Relaxed crystal structures

YNiAl2 (Cmcm), relaxed in PBEsol:
{"group": "Cmcm", "cell": {"a": 4.019, "b": 10.144, "c": 6.809}, "sites": [["Y", "4c", 0, 0.0607, 0.25], ["Ni", "4c", 0, 0.7845, 0.25], ["Al", "8f", 0, 0.3421, 0.0544]]}

YAgSnSb (P4/nmm), relaxed in r2SCAN:
{"group": "P4/nmm", "origin": 2, "cell": {"a": 4.279, "c": 10.633}, "sites": [["Y", "2c", 0.25, 0.25, 0.2591], ["Ag", "2a", 0.75, 0.25, 0], ["Sn", "2b", 0.75, 0.25, 0.5], ["Sb", "2c", 0.25, 0.25, 0.8158]]}
